Relaxed structures from a DFT study of an O vacancy near the interface of Al2O3 on 4H-SiC(0001)

They can include metastable forms and reference structures, such as a clean host or a free molecule. Learned potentials proposed many of the starting structures, and made any amorphous part.

A reaction's end (Al50C75H5O80Si75, charge +1), relaxed in r2SCAN:
285
Lattice="11.0974 0 0 -0.4268 11.0892 0 0.2194 0.2714 24.2736" pbc="T T T"
C 8.162 0.779 0.12
C 10.309 3.058 0.215
C 7.298 3.727 0.21
C 4.265 4.418 0.172
C 6.468 6.637 0.221
C 0.423 8.188 0.206
C 5.571 9.61 0.175
C 0.042 0.071 0.292
C 5.157 1.496 0.31
C 3.412 7.49 0.266
C 8.663 8.895 0.253
C 2.571 10.456 0.287
C 2.197 2.316 0.374
C 1.275 5.213 0.372
C 9.443 5.958 0.423
Si 6.469 0.246 0.8
Si 8.589 2.501 0.789
Si 5.591 3.249 0.837
Si 4.723 6.168 0.76
Si 6.876 8.381 0.785
Si 0.442 1.82 0.881
Si 7.714 5.429 0.899
Si 1.687 6.993 0.862
Si 3.908 9.184 0.894
Si 0.856 9.877 0.885
Si 8.983 10.663 0.853
Si 3.475 1.052 0.981
Si 2.621 4.034 1
Si 10.687 4.718 1.048
Si 9.898 7.678 0.983
C 6.452 0.274 2.722
C 8.584 2.498 2.724
C 5.586 3.245 2.747
C 4.719 6.201 2.702
C 6.891 8.416 2.708
C 3.456 1.035 2.826
C 0.475 1.781 2.778
C 2.602 4.001 2.846
C 7.716 5.447 2.787
C 1.734 6.943 2.771
C 9.865 7.683 2.838
C 3.874 9.179 2.771
C 0.896 9.902 2.777
C 9.005 10.645 2.753
C 10.701 4.717 2.88
Si 1.74 0.535 3.417
Si 9.853 1.279 3.392
Si 6.876 2.004 3.362
Si 3.898 2.765 3.432
Si 8.98 4.21 3.43
Si 6.002 4.971 3.383
Si 3.031 5.736 3.411
Si 8.144 7.181 3.401
Si 5.17 7.923 3.351
Si 2.17 8.667 3.405
Si 10.281 9.418 3.416
Si 7.299 10.139 3.374
Si 4.327 10.886 3.408
Si 0.894 3.488 3.458
Si 0.043 6.454 3.455
C 1.745 0.53 5.31
C 9.856 1.274 5.296
C 6.868 2.002 5.276
C 3.888 2.751 5.319
C 0.897 3.484 5.336
C 8.992 4.217 5.319
C 6.006 4.967 5.286
C 3.029 5.716 5.308
C 0.04 6.446 5.334
C 8.143 7.185 5.295
C 5.163 7.921 5.265
C 2.171 8.661 5.301
C 10.28 9.414 5.306
C 7.292 10.137 5.279
C 4.31 10.881 5.3
Si 6.443 0.279 5.915
Si 3.456 1.023 5.927
Si 0.465 1.758 5.937
Si 8.566 2.492 5.927
Si 5.6 3.24 5.919
Si 2.607 3.985 5.935
Si 10.705 4.716 5.944
Si 7.716 5.461 5.918
Si 4.739 6.203 5.916
Si 1.747 6.938 5.939
Si 9.85 7.685 5.926
Si 6.864 8.415 5.913
Si 3.884 9.15 5.913
Si 0.891 9.891 5.926
Si 8.993 10.639 5.921
C 6.428 0.27 7.808
C 3.453 1.02 7.822
C 0.469 1.754 7.828
C 8.561 2.488 7.821
C 5.604 3.238 7.815
C 2.608 3.976 7.827
C 10.709 4.711 7.833
C 7.728 5.465 7.802
C 4.741 6.197 7.809
C 1.744 6.924 7.827
C 9.852 7.684 7.808
C 6.86 8.412 7.805
C 3.876 9.146 7.81
C 0.891 9.88 7.814
C 8.987 10.638 7.813
Si 5.169 1.507 8.445
Si 10.269 2.978 8.441
Si 7.311 3.755 8.44
Si 4.321 4.471 8.431
Si 9.431 5.966 8.444
Si 6.453 6.685 8.449
Si 3.452 7.417 8.438
Si 8.563 8.908 8.44
Si 2.595 10.379 8.434
Si 10.705 11.109 8.433
Si 8.112 0.761 8.46
Si 2.178 2.255 8.45
Si 1.324 5.198 8.458
Si 0.46 8.154 8.451
Si 5.584 9.636 8.457
C 5.15 1.525 10.347
C 10.255 2.968 10.33
C 7.326 3.777 10.349
C 4.33 4.464 10.332
C 9.455 5.982 10.322
C 6.463 6.672 10.344
C 3.435 7.396 10.335
C 8.555 8.913 10.323
C 2.593 10.382 10.341
C 10.705 11.095 10.318
C 8.075 0.753 10.369
C 2.178 2.262 10.393
C 1.333 5.175 10.373
C 0.469 8.142 10.358
C 5.559 9.604 10.356
Si 3.454 1.019 10.902
Si 0.443 1.737 10.906
Si 8.534 2.477 10.896
Si 5.636 3.255 10.881
Si 10.693 4.71 10.941
Si 4.759 6.197 10.933
Si 3.858 9.104 10.918
Si 0.885 9.866 10.948
Si 8.966 10.637 10.903
Si 2.641 3.99 10.965
Si 7.789 5.515 11.031
Si 1.736 6.894 10.964
Si 9.842 7.708 10.973
Si 6.854 8.393 10.993
Si 6.331 0.221 11.139
H 0.462 1.672 12.384
H 4.723 6.178 12.428
O 10.645 4.694 12.531
O 9.045 10.733 12.541
O 8.421 2.463 12.563
O 5.723 3.287 12.571
O 1.813 6.863 12.64
O 9.728 7.906 12.635
O 6.88 8.266 12.599
O 3.715 9.124 12.582
O 0.886 9.72 12.604
O 3.566 0.997 12.659
O 2.879 4.073 12.672
O 8.031 5.671 12.674
H 2.782 1.223 13.294
Al 4.287 10.648 13.403
Al 4.295 3.387 13.632
Al 8.092 7.432 13.568
Al 9.534 1.095 13.716
Al 9.393 4.214 13.66
Al 2.022 8.517 13.658
Al 10.073 9.476 13.691
Al 6.987 2.506 13.805
Al 2.509 5.542 13.928
O 10.3 2.67 14.119
O 10.368 11.141 14.449
O 7.899 1.059 14.539
O 1.959 1.552 14.629
O 5.169 2.172 14.624
O 7.794 3.848 14.636
O 8.638 8.93 14.618
O 2.748 10.108 14.562
O 2.837 7.169 14.735
O 4.031 4.689 14.792
O 0.468 8.914 14.802
Al 0.985 10.905 14.859
Al 0.718 2.776 14.981
O 1.311 4.545 14.953
O 9.81 5.312 15.049
O 5.173 10.514 15.055
O 7.609 6.839 15.245
Al 7.993 5.198 15.773
Al 6.688 11.219 15.768
Al 0.183 5.506 15.99
Al 3.833 9.664 16.04
Al 4.748 1.486 16.201
Al 8.125 8.41 16.235
Al 4.487 4.524 16.5
Al 2.838 7.234 16.498
O 11.02 2.426 16.593
O 0.975 6.943 16.603
O 0.581 10.737 16.641
Al 0.358 8.66 16.655
O 6.407 1.446 16.849
O 6.272 4.439 16.801
O 4.546 8.058 16.799
O 2.322 8.95 16.855
O 7.345 10.051 16.892
O 3.487 11.2 16.945
O 4.04 2.864 17.105
O 9.683 8.484 17.157
O 8.947 5.112 17.328
O 3.266 5.624 17.312
Al 0.247 1.013 17.602
O 0.396 4.732 17.642
Al 6.88 2.979 17.714
Al 10.085 3.598 17.735
O 7.283 7.468 17.714
Al 1.952 10.519 17.828
O 8.568 2.661 18.078
Al 5.62 7.81 18.211
O 1.89 1.164 18.36
Al 8.657 6.524 18.372
Al 1.904 5.208 18.456
O 9.666 11.231 18.539
Al 3.318 2.175 18.579
O 0.574 9.079 18.605
Al 7.116 10.336 18.685
O 5.534 9.513 18.884
Al 9.896 9.121 18.999
O 10.701 2.579 19.169
O 2.417 3.6 19.228
O 2.686 10.054 19.334
O 4.626 1.213 19.448
Al 9.161 1.472 19.393
O 6.165 3.482 19.359
O 9.827 7.275 19.44
O 7.382 0.846 19.52
O 5.348 6.485 19.514
O 8.171 9.314 19.609
O 1.69 6.475 19.701
Al 4.302 10.489 19.686
O 8.132 5.535 19.756
Al 1.779 8.457 19.826
Al 6.472 5.147 19.946
Al 1.043 2.847 20.111
Al 5.917 2.072 20.461
O 3.396 8.182 20.578
Al 9.429 6.301 20.931
O 10.196 9.729 20.929
O 1.525 1.37 21.035
Al 4.408 6.922 21.071
O 9.624 1.199 21.191
O 0.661 4.191 21.167
Al 1.492 5.828 21.441
Al 8.513 9.195 21.408
O 4.51 10.362 21.446
Al 11.154 0.279 21.487
O 1.36 9.099 21.514
O 4.415 2.564 21.594
O 3.412 5.488 21.599
O 11.015 6.852 21.748
O 8.272 7.408 21.713
O 7.202 2.348 21.787
O 6.442 5.159 21.779
O 5.724 7.902 21.854
O 9.243 4.694 22.008
Al 3.019 9.345 22.046
O 7.271 10.382 21.955
Al 2.985 1.441 22.13
Al 8.265 0.959 22.381
Al 7.65 3.967 22.52
Al -0.003 8.526 22.539
Al 5.758 9.62 22.484
Al 3.925 4.074 22.613
Al 6.874 6.798 22.57
Al 10.834 4.192 22.728
O 2.74 10.958 23.036
O 0.377 0.351 23.14
O 3.497 8.023 23.105
O 9.367 9.153 23.11
O 2.595 2.817 23.172
O 1.222 5.24 23.215
H 5.351 1.758 23.49
H 9.714 6.277 23.609

A reaction's end (Al50C75H5O80Si75, charge +1), relaxed in HSE06:
285
Lattice="11.0974 0 0 -0.4268 11.0892 0 0.2194 0.2714 24.2736" pbc="T T T"
C 8.168 0.786 0.126
C 10.316 3.07 0.225
C 7.305 3.734 0.215
C 4.273 4.426 0.18
C 6.476 6.644 0.227
C 0.431 8.195 0.214
C 8.674 8.901 0.247
C 5.577 9.615 0.184
C 0.048 0.079 0.288
C 5.166 1.505 0.319
C 3.419 7.503 0.274
C 2.579 10.468 0.277
C 2.206 2.325 0.373
C 1.282 5.222 0.366
C 9.453 5.965 0.429
Si 6.476 0.253 0.808
Si 8.598 2.509 0.794
Si 5.6 3.258 0.846
Si 4.731 6.179 0.769
Si 6.888 8.389 0.789
Si 0.452 1.829 0.883
Si 7.724 5.436 0.903
Si 1.697 7 0.87
Si 3.913 9.197 0.903
Si 0.867 9.888 0.888
Si 8.994 10.669 0.855
Si 3.483 1.061 0.986
Si 2.628 4.043 1.004
Si 9.906 7.687 0.99
Si 10.7 4.727 1.057
C 6.468 0.284 2.725
C 8.6 2.51 2.725
C 4.734 6.213 2.706
C 6.907 8.426 2.71
C 3.472 1.046 2.83
C 0.492 1.791 2.778
C 5.602 3.257 2.751
C 2.617 4.013 2.85
C 7.732 5.458 2.788
C 1.75 6.954 2.775
C 9.882 7.693 2.843
C 3.889 9.192 2.777
C 0.915 9.913 2.777
C 9.024 10.655 2.753
C 10.719 4.728 2.886
Si 1.757 0.546 3.417
Si 9.871 1.291 3.389
Si 6.894 2.017 3.36
Si 3.914 2.777 3.433
Si 8.998 4.223 3.428
Si 6.019 4.984 3.384
Si 3.048 5.747 3.415
Si 8.161 7.191 3.401
Si 5.187 7.935 3.352
Si 2.188 8.678 3.408
Si 10.301 9.428 3.413
Si 7.318 10.149 3.371
Si 4.345 10.898 3.409
Si 0.912 3.498 3.46
Si 0.063 6.465 3.459
C 1.768 0.543 5.308
C 9.881 1.289 5.291
C 6.893 2.019 5.269
C 3.911 2.765 5.317
C 0.921 3.496 5.337
C 9.017 4.235 5.313
C 6.029 4.985 5.285
C 3.053 5.729 5.31
C 0.068 6.459 5.335
C 8.168 7.198 5.293
C 5.186 7.936 5.264
C 2.197 8.674 5.302
C 10.31 9.425 5.3
C 7.321 10.15 5.272
C 4.335 10.894 5.297
Si 6.471 0.294 5.897
Si 3.48 1.035 5.92
Si 0.491 1.771 5.936
Si 8.593 2.513 5.913
Si 5.624 3.259 5.91
Si 2.631 3.998 5.936
Si 10.73 4.73 5.94
Si 7.74 5.475 5.913
Si 4.761 6.219 5.918
Si 1.774 6.952 5.941
Si 9.877 7.697 5.92
Si 6.89 8.428 5.903
Si 3.908 9.165 5.911
Si 0.92 9.904 5.926
Si 9.026 10.651 5.905
C 6.47 0.29 7.786
C 3.486 1.034 7.81
C 0.503 1.767 7.826
C 8.597 2.517 7.802
C 5.633 3.261 7.803
C 2.637 3.991 7.826
C 10.738 4.729 7.827
C 7.756 5.481 7.797
C 4.767 6.216 7.811
C 1.778 6.941 7.829
C 9.884 7.699 7.799
C 6.893 8.425 7.791
C 3.906 9.164 7.809
C 0.928 9.894 7.814
C 9.032 10.649 7.791
Si 8.174 0.787 8.401
Si 5.2 1.532 8.406
Si 10.306 2.996 8.433
Si 7.338 3.772 8.438
Si 4.349 4.488 8.432
Si 9.46 5.981 8.437
Si 6.48 6.7 8.441
Si 3.484 7.44 8.45
Si 0.491 8.168 8.447
Si 8.597 8.924 8.422
Si 5.619 9.649 8.423
Si 2.629 10.4 8.444
Si 10.746 11.122 8.43
Si 2.216 2.264 8.451
Si 1.352 5.215 8.455
C 8.168 0.788 10.289
C 5.211 1.542 10.294
C 10.298 2.983 10.321
C 4.356 4.477 10.333
C 9.481 5.999 10.313
C 6.489 6.693 10.329
C 0.498 8.152 10.347
C 8.591 8.933 10.301
C 5.614 9.641 10.324
C 10.754 11.105 10.32
C 2.234 2.262 10.378
C 7.352 3.796 10.356
C 1.359 5.194 10.362
C 3.478 7.435 10.355
C 2.631 10.408 10.356
Si 6.468 0.279 10.861
Si 3.531 1.036 10.947
Si 0.497 1.751 10.904
Si 8.578 2.506 10.886
Si 5.66 3.266 10.897
Si 2.655 3.993 10.945
Si 10.718 4.726 10.934
Si 4.788 6.213 10.938
Si 3.912 9.161 10.934
Si 9.02 10.65 10.88
Si 7.813 5.539 11.021
Si 1.769 6.912 10.961
Si 9.867 7.723 10.961
Si 6.895 8.411 10.969
Si 0.925 9.863 10.958
H 6.389 0.287 12.383
H 0.506 1.702 12.382
H 4.762 6.182 12.429
O 8.418 2.437 12.549
O 10.627 4.689 12.521
O 9.038 10.75 12.518
O 3.759 1.087 12.639
O 5.664 3.193 12.582
O 2.819 4.017 12.636
O 1.804 6.852 12.633
O 9.722 7.919 12.617
O 6.9 8.287 12.568
O 3.851 9.267 12.575
O 0.886 9.656 12.608
O 8.031 5.696 12.659
Al 8.084 7.436 13.549
Al 4.102 3.018 13.568
Al 3.931 10.715 13.551
Al 9.51 1.097 13.7
Al 9.399 4.201 13.663
Al 1.81 8.397 13.736
Al 10.056 9.467 13.694
Al 6.944 2.523 13.817
Al 2.518 5.421 13.943
O 10.292 2.655 14.128
O 10.386 11.139 14.408
O 7.856 1.042 14.517
O 7.79 3.85 14.612
O 8.606 8.939 14.607
O 2.596 10.066 14.604
O 5.183 2.071 14.658
O 3.943 4.46 14.741
O 2.771 7.086 14.749
O 0.348 8.774 14.809
O 1.969 1.631 14.87
Al 0.978 11.033 14.906
O 1.256 4.536 14.974
Al 0.675 2.788 15.057
O 9.787 5.299 15.055
O 5.045 10.527 15.05
O 7.602 6.838 15.23
Al 6.617 11.206 15.739
Al 7.984 5.195 15.756
Al 0.144 5.49 16.013
Al 3.775 9.617 16.09
Al 4.713 1.425 16.236
Al 8.093 8.403 16.221
Al 4.435 4.425 16.441
Al 2.79 7.177 16.511
O 10.921 2.403 16.63
O 0.519 10.689 16.643
O 0.936 6.908 16.659
Al 0.307 8.625 16.655
O 6.221 4.385 16.772
O 4.492 8.028 16.814
O 6.376 1.396 16.878
O 2.265 8.901 16.855
O 7.284 10.032 16.86
O 3.432 11.148 16.981
O 4.018 2.801 17.137
O 9.639 8.464 17.17
O 8.908 5.11 17.328
O 3.233 5.556 17.28
Al 0.194 0.983 17.605
Al 6.828 2.956 17.717
O 0.352 4.697 17.655
O 7.247 7.458 17.701
Al 10.029 3.583 17.767
Al 1.88 10.464 17.856
O 8.514 2.659 18.11
Al 5.592 7.793 18.211
O 1.829 1.111 18.375
Al 1.874 5.17 18.444
Al 8.627 6.531 18.368
O 9.606 11.223 18.537
Al 3.262 2.124 18.589
O 0.543 9.076 18.621
Al 7.087 10.328 18.668
O 5.506 9.498 18.875
Al 9.86 9.115 19.009
O 10.644 2.578 19.21
O 2.367 3.56 19.223
O 2.671 10.001 19.334
Al 9.118 1.461 19.41
O 6.136 3.474 19.369
O 9.799 7.274 19.442
O 7.343 0.827 19.534
O 4.582 1.191 19.473
O 5.329 6.475 19.518
O 8.137 9.311 19.609
O 1.677 6.443 19.693
Al 4.278 10.47 19.687
O 8.109 5.542 19.757
Al 1.749 8.433 19.845
Al 6.455 5.137 19.949
Al 0.998 2.838 20.13
Al 5.891 2.062 20.465
O 3.35 8.142 20.616
Al 9.41 6.305 20.932
O 10.171 9.726 20.927
O 1.504 1.369 21.053
Al 4.399 6.905 21.075
O 9.598 1.175 21.204
O 0.651 4.184 21.192
Al 1.49 5.813 21.438
Al 8.494 9.196 21.411
O 4.489 10.329 21.444
Al 11.133 0.269 21.502
O 1.337 9.108 21.526
O 4.403 2.553 21.609
O 3.406 5.474 21.609
O 11.01 6.847 21.742
O 8.262 7.411 21.719
O 7.188 2.344 21.79
O 6.432 5.153 21.783
O 5.71 7.882 21.859
O 9.23 4.704 22.012
O 7.251 10.37 21.971
Al 2.969 1.442 22.142
Al 3.001 9.332 22.057
Al 8.243 0.95 22.389
Al 7.643 3.963 22.522
Al 5.736 9.601 22.493
Al 3.931 4.067 22.625
Al 6.868 6.789 22.574
Al -0.014 8.515 22.552
Al 10.821 4.222 22.744
O 0.376 0.342 23.149
O 3.513 8.046 23.135
O 9.362 9.147 23.12
O 2.745 10.961 23.051
O 2.602 2.817 23.192
O 1.217 5.26 23.227
H 5.359 1.772 23.499
H 9.724 6.285 23.614

A reaction's end (Al50C75H5O80Si75, charge +1), relaxed in HSE06:
285
Lattice="11.0974 0 0 -0.4268 11.0892 0 0.2194 0.2714 24.2736" pbc="T T T"
C 8.164 0.785 0.126
C 10.312 3.069 0.225
C 7.3 3.733 0.219
C 4.268 4.426 0.184
C 6.472 6.643 0.231
C 0.427 8.196 0.212
C 5.575 9.615 0.185
C 0.045 0.078 0.29
C 5.16 1.504 0.321
C 3.417 7.501 0.274
C 8.67 8.901 0.25
C 2.576 10.466 0.279
C 2.202 2.324 0.376
C 1.277 5.222 0.37
C 9.447 5.965 0.432
Si 6.471 0.252 0.811
Si 8.593 2.508 0.798
Si 4.726 6.178 0.773
Si 6.883 8.388 0.796
Si 0.446 1.827 0.887
Si 5.593 3.256 0.851
Si 7.718 5.435 0.911
Si 1.692 7 0.871
Si 3.909 9.195 0.905
Si 0.862 9.887 0.891
Si 8.989 10.668 0.859
Si 3.477 1.059 0.991
Si 2.622 4.041 1.009
Si 9.901 7.686 0.991
Si 10.693 4.726 1.059
C 6.455 0.28 2.729
C 8.586 2.505 2.729
C 4.722 6.209 2.71
C 6.894 8.423 2.715
C 3.458 1.042 2.834
C 0.477 1.787 2.781
C 5.589 3.253 2.755
C 7.718 5.455 2.794
C 1.737 6.951 2.777
C 9.867 7.691 2.845
C 3.877 9.188 2.779
C 0.901 9.91 2.78
C 9.008 10.652 2.757
C 2.603 4.009 2.854
C 10.704 4.724 2.889
Si 1.742 0.542 3.422
Si 9.855 1.286 3.396
Si 6.878 2.011 3.368
Si 3.899 2.772 3.438
Si 8.982 4.217 3.435
Si 6.003 4.979 3.391
Si 3.033 5.743 3.418
Si 8.146 7.187 3.408
Si 5.172 7.931 3.359
Si 2.173 8.675 3.411
Si 10.285 9.425 3.419
Si 7.302 10.145 3.379
Si 4.33 10.894 3.416
Si 0.896 3.494 3.463
Si 0.046 6.462 3.461
C 1.746 0.538 5.311
C 9.855 1.282 5.298
C 6.868 2.01 5.277
C 3.889 2.758 5.322
C 0.897 3.49 5.338
C 8.992 4.225 5.321
C 6.006 4.976 5.29
C 3.031 5.723 5.311
C 0.043 6.454 5.337
C 8.144 7.192 5.301
C 5.163 7.93 5.27
C 2.175 8.668 5.304
C 10.284 9.421 5.307
C 7.295 10.143 5.28
C 4.312 10.888 5.303
Si 6.445 0.285 5.914
Si 3.457 1.029 5.929
Si 0.466 1.765 5.937
Si 8.564 2.502 5.926
Si 5.6 3.249 5.921
Si 2.607 3.992 5.936
Si 10.705 4.724 5.942
Si 7.714 5.468 5.922
Si 4.739 6.212 5.922
Si 1.751 6.946 5.94
Si 9.852 7.692 5.925
Si 6.864 8.422 5.917
Si 3.886 9.16 5.92
Si 0.896 9.898 5.928
Si 8.996 10.645 5.918
C 6.432 0.276 7.802
C 3.455 1.027 7.818
C 0.467 1.76 7.825
C 8.556 2.5 7.818
C 5.6 3.249 7.813
C 2.603 3.982 7.824
C 10.705 4.719 7.827
C 7.724 5.471 7.808
C 4.739 6.207 7.815
C 1.748 6.932 7.824
C 9.852 7.69 7.805
C 6.859 8.418 7.809
C 3.878 9.157 7.818
C 0.898 9.886 7.815
C 8.991 10.643 7.806
Si 8.118 0.77 8.444
Si 5.172 1.515 8.435
Si 2.18 2.257 8.449
Si 10.266 2.986 8.43
Si 7.301 3.762 8.45
Si 4.314 4.479 8.431
Si 9.427 5.971 8.44
Si 3.453 7.43 8.445
Si 0.462 8.158 8.443
Si 8.563 8.914 8.432
Si 2.599 10.394 8.447
Si 10.709 11.112 8.424
Si 1.319 5.207 8.45
Si 6.449 6.692 8.456
Si 5.585 9.646 8.464
C 8.094 0.763 10.343
C 5.166 1.53 10.316
C 10.247 2.974 10.316
C 4.307 4.471 10.326
C 9.446 5.987 10.317
C 3.438 7.415 10.342
C 0.469 8.142 10.341
C 8.556 8.919 10.315
C 10.712 11.094 10.308
C 2.177 2.257 10.379
C 7.306 3.783 10.373
C 1.318 5.186 10.354
C 6.457 6.677 10.353
C 5.566 9.622 10.368
C 2.596 10.403 10.358
Si 3.483 1.044 10.947
Si 0.44 1.74 10.873
Si 8.528 2.484 10.885
Si 5.597 3.255 10.89
Si 2.609 3.988 10.944
Si 10.685 4.715 10.927
Si 4.746 6.199 10.937
Si 3.859 9.129 10.935
Si 0.891 9.858 10.938
Si 8.977 10.641 10.876
Si 7.784 5.52 11.035
Si 1.738 6.897 10.958
Si 9.844 7.711 10.955
Si 6.857 8.4 10.992
Si 6.369 0.253 11.11
H 0.394 1.68 12.364
H 4.704 6.171 12.43
O 10.618 4.667 12.514
O 9.058 10.752 12.521
O 3.667 1.125 12.641
O 8.418 2.443 12.572
O 5.576 3.232 12.576
O 2.762 4.01 12.631
O 1.82 6.849 12.628
O 9.735 7.9 12.615
O 6.911 8.277 12.597
O 3.704 9.191 12.597
O 0.86 9.656 12.586
O 8.037 5.657 12.681
Al 4.15 10.751 13.425
H 7.517 0.277 13.594
Al 9.722 1.133 13.574
Al 3.967 2.91 13.571
Al 9.374 4.218 13.65
Al 8.128 7.45 13.556
Al 6.849 2.603 13.726
Al 1.973 8.467 13.66
Al 10.186 9.445 13.681
Al 2.544 5.446 13.915
O 10.306 2.685 14.16
O 10.523 11.171 14.345
O 7.837 0.829 14.361
O 5.19 2.022 14.618
O 7.779 3.795 14.633
O 8.699 8.95 14.612
O 2.705 10.169 14.569
O 3.927 4.412 14.732
O 2.864 7.107 14.721
O 2.06 1.748 14.829
O 0.461 8.776 14.781
Al 1.115 11.112 14.874
O 1.263 4.591 14.961
O 5.155 10.449 15.044
Al 0.715 2.853 15.06
O 9.777 5.291 15.057
O 7.638 6.849 15.232
Al 7.972 5.187 15.762
Al 6.622 11.148 15.803
Al 0.151 5.531 15.996
Al 3.821 9.631 16.036
Al 4.752 1.45 16.227
Al 8.166 8.4 16.22
Al 4.45 4.438 16.418
Al 2.841 7.192 16.481
O 10.983 2.417 16.627
O 0.988 6.924 16.643
Al 0.379 8.648 16.612
O 0.6 10.739 16.602
O 6.447 1.426 16.815
O 6.248 4.406 16.753
O 4.533 8.037 16.815
O 2.315 8.926 16.816
O 7.363 10.031 16.894
O 3.509 11.158 16.961
O 4.08 2.814 17.147
O 9.71 8.482 17.153
O 8.912 5.101 17.328
O 3.263 5.568 17.266
Al 0.257 0.995 17.601
O 0.364 4.729 17.639
Al 6.87 2.982 17.708
O 7.294 7.465 17.703
Al 10.064 3.592 17.756
Al 1.946 10.479 17.83
O 8.553 2.655 18.085
Al 5.628 7.797 18.207
O 1.89 1.123 18.368
Al 1.893 5.198 18.426
Al 8.649 6.513 18.376
O 9.672 11.233 18.534
Al 3.306 2.148 18.598
O 0.595 9.093 18.603
Al 7.138 10.317 18.698
O 5.556 9.499 18.886
Al 9.915 9.099 18.994
O 10.677 2.593 19.202
O 2.389 3.58 19.21
O 2.72 10.008 19.312
Al 9.161 1.463 19.395
O 6.169 3.482 19.359
O 9.833 7.262 19.431
O 7.392 0.827 19.513
O 4.628 1.199 19.467
O 5.359 6.48 19.517
O 8.2 9.305 19.613
O 1.703 6.458 19.69
Al 4.32 10.473 19.69
O 8.134 5.536 19.765
Al 1.792 8.446 19.832
Al 6.478 5.144 19.957
Al 1.026 2.854 20.128
Al 5.905 2.083 20.473
O 3.391 8.157 20.606
Al 9.434 6.305 20.936
O 10.209 9.719 20.948
O 1.521 1.378 21.049
Al 4.421 6.909 21.076
O 9.618 1.178 21.196
O 0.667 4.195 21.189
Al 1.502 5.825 21.438
Al 8.523 9.195 21.419
O 4.511 10.341 21.449
Al 11.152 0.276 21.501
O 1.371 9.103 21.515
O 4.407 2.565 21.602
O 3.418 5.482 21.608
O 11.026 6.855 21.742
O 8.278 7.409 21.715
O 7.202 2.348 21.785
O 6.448 5.157 21.785
O 5.729 7.888 21.862
O 9.244 4.704 22.016
O 7.268 10.372 21.959
Al 2.98 1.443 22.147
Al 3.026 9.335 22.058
Al 8.259 0.952 22.385
Al 7.656 3.966 22.529
Al 0.001 8.533 22.54
Al 5.757 9.606 22.497
Al 3.928 4.074 22.63
Al 6.885 6.794 22.579
Al 10.834 4.22 22.745
O 3.519 8.04 23.133
O 9.363 9.15 23.125
O 2.753 10.96 23.052
O 0.381 0.343 23.15
O 2.606 2.816 23.194
O 1.225 5.258 23.229
H 5.354 1.77 23.502
H 9.716 6.283 23.617
